Relaxed structures: P63/mmc Cd(0001) on P-3m1 TiTe2(0001)

7 cells of Cd(0001) on 4 of TiTe2(0001), with [1-540] along [11-20]; the film is strained by −4.1% and −4.1% in the plane and +7.6% along its normal. The learned potential PET-MAD placed the film on the substrate, for up to three pairs of terminations. DFT then relaxed up to 6 Å on each side of the interface, with the rest of the substrate held and the rest of the film rigid, and the same atoms of each slab alone.

The interface (Cd35Te16Ti8), relaxed in r2SCAN+rVV10:
59
Lattice="7.5647 0 0 -3.7823 6.5512 0 0 0 38.4" pbc="T T F"
Te 1.885 1.087 6.64
Te 5.667 1.087 6.64
Te -0.006 4.363 6.64
Te 3.776 4.363 6.64
Ti 1.88 3.262 8.357
Ti 5.662 3.262 8.357
Ti -0.011 6.538 8.357
Ti 3.771 6.538 8.357
Te -0.008 2.182 10.065
Te 3.775 2.182 10.065
Te -1.899 5.458 10.065
Te 1.884 5.458 10.065
Te 1.879 1.079 13.245
Te -0.01 4.365 13.239
Te 3.781 4.356 13.24
Te 5.668 1.087 13.267
Ti -1.895 3.286 14.93
Ti 1.885 3.276 14.899
Ti -0.02 6.531 14.923
Ti 3.781 6.527 14.923
Te 0.001 2.16 16.61
Te 3.77 2.198 16.608
Te 1.862 5.439 16.631
Te -1.897 5.462 16.652
Cd 0.588 1.787 19.57
Cd 3.346 2.719 19.58
Cd 1.174 4.619 19.625
Cd -1.023 6.464 19.772
Cd 5.472 0.856 20.124
Cd -1.523 3.663 20.099
Cd 3.857 5.526 20.077
Cd 1.645 3.047 22.615
Cd 3.801 1.185 22.819
Cd 2.185 5.845 22.848
Cd 1.117 0.251 22.916
Cd -1.041 2.111 22.949
Cd -0.506 4.922 22.944
Cd 4.34 3.98 22.959
Cd 5.409 0.871 25.785
Cd 0.546 1.807 25.785
Cd 3.247 2.743 25.785
Cd -1.616 3.678 25.785
Cd 1.086 4.614 25.785
Cd 3.788 5.55 25.785
Cd -1.075 6.486 25.785
Cd 1.087 0.241 28.765
Cd 3.789 1.177 28.765
Cd -1.074 2.113 28.765
Cd 1.627 3.049 28.765
Cd 4.329 3.985 28.765
Cd -0.534 4.921 28.765
Cd 2.168 5.857 28.765
Cd 5.41 0.869 31.747
Cd 0.547 1.805 31.747
Cd 3.249 2.741 31.747
Cd -1.614 3.677 31.747
Cd 1.087 4.613 31.747
Cd 3.789 5.549 31.747
Cd -1.074 6.485 31.747

The strained slab of P63/mmc Cd(0001) alone (Cd35), relaxed in r2SCAN+rVV10:
35
Lattice="7.5647 0 0 -3.7823 6.5512 0 0 0 25.6" pbc="T T F"
Cd 0.552 1.808 6.837
Cd 1.091 4.618 6.845
Cd 3.794 5.553 6.845
Cd 5.414 0.873 6.862
Cd 3.252 2.745 6.919
Cd -1.611 3.681 6.875
Cd -1.069 6.488 6.876
Cd 1.102 0.261 9.831
Cd 3.806 1.196 9.811
Cd -1.056 2.132 9.807
Cd 1.643 3.069 9.835
Cd 4.345 4.005 9.835
Cd -0.516 4.94 9.839
Cd 2.184 5.876 9.854
Cd 5.428 0.876 12.801
Cd 0.566 1.812 12.801
Cd 3.267 2.748 12.801
Cd -1.596 3.683 12.801
Cd 1.106 4.619 12.801
Cd 3.807 5.555 12.801
Cd -1.055 6.491 12.801
Cd 1.107 0.247 15.782
Cd 3.809 1.183 15.782
Cd -1.054 2.118 15.782
Cd 1.647 3.054 15.782
Cd 4.349 3.99 15.782
Cd -0.514 4.926 15.782
Cd 2.188 5.862 15.782
Cd 5.43 0.875 18.763
Cd 0.567 1.81 18.763
Cd 3.268 2.746 18.763
Cd -1.595 3.682 18.763
Cd 1.107 4.618 18.763
Cd 3.809 5.554 18.763
Cd -1.054 6.49 18.763
